Relaxed structures: Pm-3m NbIr3(100) on P-3m1 TiTe2(0001)

5 cells of NbIr3(100) on 6 of TiTe2(0001), with [010] along [11-20]; the film is strained by +1.1% and −2.7% in the plane and +0.8% along its normal. The learned potential PET-MAD placed the film on the substrate, for up to three pairs of terminations. DFT then relaxed up to 6 Å on each side of the interface, with the rest of the substrate held and the rest of the film rigid, and the same atoms of each slab alone.

The interface (45 Ir, 15 Nb, 24 Te and 12 Ti atoms), relaxed in r2SCAN+rVV10:
96
Lattice="3.7823 0 0 0 19.6535 0 0 0 35.84" pbc="T T F"
Te 1.885 1.087 6.865
Te 3.776 4.363 6.865
Te 1.885 7.639 6.865
Te 3.776 10.914 6.865
Te 1.885 14.19 6.865
Te 3.776 17.465 6.865
Ti 1.88 3.262 8.582
Ti 3.771 6.538 8.582
Ti 1.88 9.813 8.582
Ti 3.771 13.089 8.582
Ti 1.88 16.364 8.582
Ti 3.771 19.64 8.582
Te 3.775 2.182 10.29
Te 1.884 5.458 10.29
Te 3.775 8.733 10.29
Te 1.884 12.009 10.29
Te 3.775 15.285 10.29
Te 1.884 18.56 10.29
Te 0.049 17.443 13.215
Te 1.993 1.153 13.331
Te 1.809 14.155 13.431
Te 3.702 11.006 13.63
Te 0.037 4.332 13.663
Te 1.635 7.715 13.753
Ti 1.94 16.428 14.901
Ti 0.127 19.591 14.878
Ti 3.663 13.329 15.201
Ti 1.992 3.074 15.253
Ti 3.46 6.47 15.286
Ti 1.828 10.085 15.341
Te 2.005 18.55 16.55
Te 0.057 15.599 16.844
Te 3.753 8.767 16.945
Te 0.188 1.85 16.957
Te 1.509 5.254 17.005
Te 1.697 12.268 17.041
Nb 2.475 2.759 19.31
Nb 2.489 10.539 19.33
Nb 2.498 14.479 19.33
Ir 0.567 16.468 19.318
Nb 2.447 18.447 19.322
Ir 0.569 0.758 19.356
Ir 0.599 4.7 19.408
Nb 2.502 6.663 19.357
Ir 0.604 8.6 19.424
Ir 0.594 12.512 19.401
Ir 2.463 0.774 21.227
Ir 2.497 12.533 21.248
Ir 0.587 14.508 21.236
Ir 2.463 16.457 21.221
Ir 0.574 18.444 21.227
Ir 0.581 2.729 21.253
Ir 2.499 4.702 21.263
Ir 0.607 6.655 21.281
Ir 2.479 8.619 21.282
Ir 0.597 10.572 21.273
Ir 0.585 0.752 23.227
Ir 0.592 4.678 23.242
Ir 0.59 12.55 23.234
Ir 0.586 16.477 23.22
Nb 2.482 2.714 23.275
Nb 2.484 6.648 23.292
Ir 0.592 8.616 23.252
Nb 2.483 10.583 23.288
Nb 2.482 14.515 23.273
Nb 2.473 18.442 23.263
Ir 2.48 0.753 25.184
Ir 0.589 2.719 25.172
Ir 2.48 4.683 25.184
Ir 0.589 6.65 25.172
Ir 2.48 8.614 25.184
Ir 0.589 10.581 25.172
Ir 2.48 12.545 25.184
Ir 0.589 14.511 25.172
Ir 2.48 16.475 25.184
Ir 0.589 18.442 25.172
Ir 0.59 0.753 27.163
Nb 2.482 2.722 27.215
Ir 0.59 4.684 27.163
Nb 2.482 6.652 27.215
Ir 0.59 8.615 27.163
Nb 2.482 10.583 27.215
Ir 0.59 12.546 27.163
Nb 2.482 14.514 27.215
Ir 0.59 16.476 27.163
Nb 2.482 18.444 27.215
Ir 2.483 0.754 29.012
Ir 0.593 2.718 28.997
Ir 2.483 4.685 29.012
Ir 0.593 6.649 28.997
Ir 2.483 8.616 29.012
Ir 0.593 10.58 28.997
Ir 2.483 12.546 29.012
Ir 0.593 14.51 28.997
Ir 2.483 16.477 29.012
Ir 0.593 18.441 28.997

The strained slab of Pm-3m NbIr3(100) alone (45 Ir and 15 Nb atoms), relaxed in r2SCAN+rVV10:
60
Lattice="3.7823 0 0 0 19.6535 0 0 0 23.04" pbc="T T F"
Ir 0.589 0.759 6.739
Nb 2.48 2.726 6.671
Ir 0.589 4.69 6.739
Nb 2.48 6.656 6.671
Ir 0.589 8.621 6.739
Nb 2.48 10.587 6.671
Ir 0.589 12.552 6.739
Nb 2.48 14.518 6.671
Ir 0.589 16.482 6.739
Nb 2.48 18.448 6.671
Ir 2.48 0.759 8.6
Ir 0.589 2.725 8.612
Ir 2.48 4.69 8.6
Ir 0.589 6.656 8.612
Ir 2.48 8.621 8.6
Ir 0.589 10.586 8.612
Ir 2.48 12.551 8.6
Ir 0.589 14.517 8.612
Ir 2.48 16.482 8.6
Ir 0.589 18.448 8.612
Ir 0.589 0.76 10.581
Nb 2.48 2.725 10.597
Ir 0.589 4.69 10.581
Nb 2.48 6.656 10.597
Ir 0.589 8.621 10.581
Nb 2.48 10.586 10.597
Ir 0.589 12.552 10.581
Nb 2.48 14.517 10.597
Ir 0.589 16.482 10.581
Nb 2.48 18.448 10.597
Ir 2.48 0.759 12.519
Ir 0.589 2.725 12.508
Ir 2.48 4.689 12.519
Ir 0.589 6.656 12.508
Ir 2.48 8.62 12.519
Ir 0.589 10.587 12.508
Ir 2.48 12.551 12.519
Ir 0.589 14.517 12.508
Ir 2.48 16.481 12.519
Ir 0.589 18.448 12.508
Ir 0.59 0.759 14.499
Ir 0.59 4.69 14.499
Ir 0.59 8.621 14.499
Ir 0.59 12.552 14.499
Ir 0.59 16.482 14.499
Nb 2.482 2.728 14.551
Nb 2.482 6.658 14.551
Nb 2.482 10.589 14.551
Nb 2.482 14.52 14.551
Nb 2.482 18.45 14.551
Ir 2.483 0.76 16.348
Ir 0.593 2.724 16.333
Ir 2.483 4.691 16.348
Ir 0.593 6.655 16.333
Ir 2.483 8.622 16.348
Ir 0.593 10.586 16.333
Ir 2.483 12.552 16.348
Ir 0.593 14.516 16.333
Ir 2.483 16.483 16.348
Ir 0.593 18.447 16.333

The interface (45 Ir, 15 Nb, 24 Te and 12 Ti atoms), relaxed in r2SCAN+rVV10:
96
Lattice="3.7823 0 0 0 19.6535 0 0 0 35.84" pbc="T T F"
Te 1.885 1.087 6.897
Te 3.776 4.363 6.897
Te 1.885 7.639 6.897
Te 3.776 10.914 6.897
Te 1.885 14.19 6.897
Te 3.776 17.465 6.897
Ti 1.88 3.262 8.614
Ti 3.771 6.538 8.614
Ti 1.88 9.813 8.614
Ti 3.771 13.089 8.614
Ti 1.88 16.364 8.614
Ti 3.771 19.64 8.614
Te 3.775 2.182 10.321
Te 1.884 5.458 10.321
Te 3.775 8.733 10.321
Te 1.884 12.009 10.321
Te 3.775 15.285 10.321
Te 1.884 18.56 10.321
Te 1.884 7.628 13.442
Te 1.968 1.135 13.522
Te 0.085 4.321 13.549
Te 0.015 10.947 13.474
Te 0.025 17.462 13.511
Te 1.912 14.172 13.552
Ti 0.091 0.032 15.131
Ti 3.766 6.566 15.098
Ti 1.917 9.835 15.098
Ti 1.982 3.326 15.249
Ti 3.777 13.073 15.221
Ti 1.914 16.365 15.164
Te 0.053 8.737 16.79
Te 2.011 18.58 16.815
Te 1.807 5.558 16.91
Te 1.918 11.938 16.923
Te 0.147 2.17 16.997
Te 3.752 15.311 16.959
Ir 0.729 0.781 19.28
Ir 2.612 2.788 19.255
Ir 0.764 4.761 19.312
Ir 2.645 6.717 19.276
Ir 0.72 8.702 19.308
Ir 2.648 10.681 19.282
Ir 0.78 12.637 19.296
Ir 2.617 14.598 19.303
Ir 0.717 16.572 19.29
Ir 2.633 18.507 19.317
Nb 2.628 0.845 21.089
Nb 2.639 4.776 21.096
Nb 2.631 8.695 21.089
Nb 2.636 12.609 21.096
Nb 2.634 16.539 21.105
Ir 0.742 2.809 21.162
Ir 0.745 6.739 21.18
Ir 0.74 10.649 21.178
Ir 0.754 14.574 21.18
Ir 0.723 18.515 21.18
Ir 0.741 0.836 23.141
Ir 2.634 2.793 23.136
Ir 0.74 4.763 23.14
Ir 2.635 6.723 23.144
Ir 0.746 8.691 23.141
Ir 2.633 10.659 23.15
Ir 0.743 12.618 23.143
Ir 2.635 14.588 23.148
Ir 0.741 16.55 23.145
Ir 2.631 18.519 23.154
Nb 2.635 0.832 25.042
Nb 2.635 4.762 25.042
Nb 2.635 8.693 25.042
Nb 2.635 12.624 25.042
Nb 2.635 16.554 25.042
Ir 0.741 2.795 25.087
Ir 0.741 6.726 25.087
Ir 0.741 10.657 25.087
Ir 0.741 14.588 25.087
Ir 0.741 18.518 25.087
Ir 0.743 0.83 27.053
Ir 2.635 2.792 27.062
Ir 0.743 4.76 27.053
Ir 2.635 6.722 27.062
Ir 0.743 8.691 27.053
Ir 2.635 10.653 27.062
Ir 0.743 12.622 27.053
Ir 2.635 14.584 27.062
Ir 0.743 16.552 27.053
Ir 2.635 18.514 27.062
Ir 0.745 2.792 28.945
Ir 0.745 6.723 28.945
Ir 0.745 10.653 28.945
Ir 0.745 14.584 28.945
Ir 0.745 18.515 28.945
Nb 2.639 0.83 28.971
Nb 2.639 4.76 28.971
Nb 2.639 8.691 28.971
Nb 2.639 12.622 28.971
Nb 2.639 16.552 28.971

The strained slab of Pm-3m NbIr3(100) alone (45 Ir and 15 Nb atoms), relaxed in r2SCAN+rVV10:
60
Lattice="3.7823 0 0 0 19.6535 0 0 0 23.04" pbc="T T F"
Ir 0.773 0.835 6.694
Ir 2.664 2.8 6.688
Ir 0.773 4.765 6.694
Ir 2.664 6.731 6.688
Ir 0.773 8.696 6.694
Ir 2.664 10.661 6.688
Ir 0.773 12.627 6.694
Ir 2.664 14.592 6.688
Ir 0.773 16.557 6.694
Ir 2.664 18.523 6.688
Nb 2.664 0.835 8.459
Nb 2.664 4.765 8.459
Nb 2.664 8.696 8.459
Nb 2.664 12.627 8.459
Nb 2.664 16.558 8.459
Ir 0.773 2.8 8.571
Ir 0.773 6.731 8.571
Ir 0.773 10.661 8.571
Ir 0.773 14.592 8.571
Ir 0.773 18.523 8.571
Ir 0.773 0.834 10.521
Ir 2.664 2.8 10.523
Ir 0.773 4.765 10.521
Ir 2.664 6.73 10.523
Ir 0.773 8.696 10.521
Ir 2.664 10.661 10.523
Ir 0.773 12.626 10.521
Ir 2.664 14.592 10.523
Ir 0.773 16.557 10.521
Ir 2.664 18.523 10.523
Nb 2.666 0.836 12.423
Nb 2.666 4.766 12.423
Nb 2.666 8.697 12.423
Nb 2.666 12.628 12.423
Nb 2.666 16.558 12.423
Ir 0.772 2.799 12.468
Ir 0.772 6.73 12.468
Ir 0.772 10.661 12.468
Ir 0.772 14.592 12.468
Ir 0.772 18.522 12.468
Ir 0.774 0.834 14.434
Ir 2.666 2.795 14.443
Ir 0.774 4.764 14.434
Ir 2.666 6.726 14.443
Ir 0.774 8.695 14.434
Ir 2.666 10.657 14.443
Ir 0.774 12.626 14.434
Ir 2.666 14.588 14.443
Ir 0.774 16.556 14.434
Ir 2.666 18.518 14.443
Ir 0.776 2.796 16.326
Ir 0.776 6.727 16.326
Ir 0.776 10.657 16.326
Ir 0.776 14.588 16.326
Ir 0.776 18.519 16.326
Nb 2.67 0.834 16.352
Nb 2.67 4.764 16.352
Nb 2.67 8.695 16.352
Nb 2.67 12.626 16.352
Nb 2.67 16.556 16.352
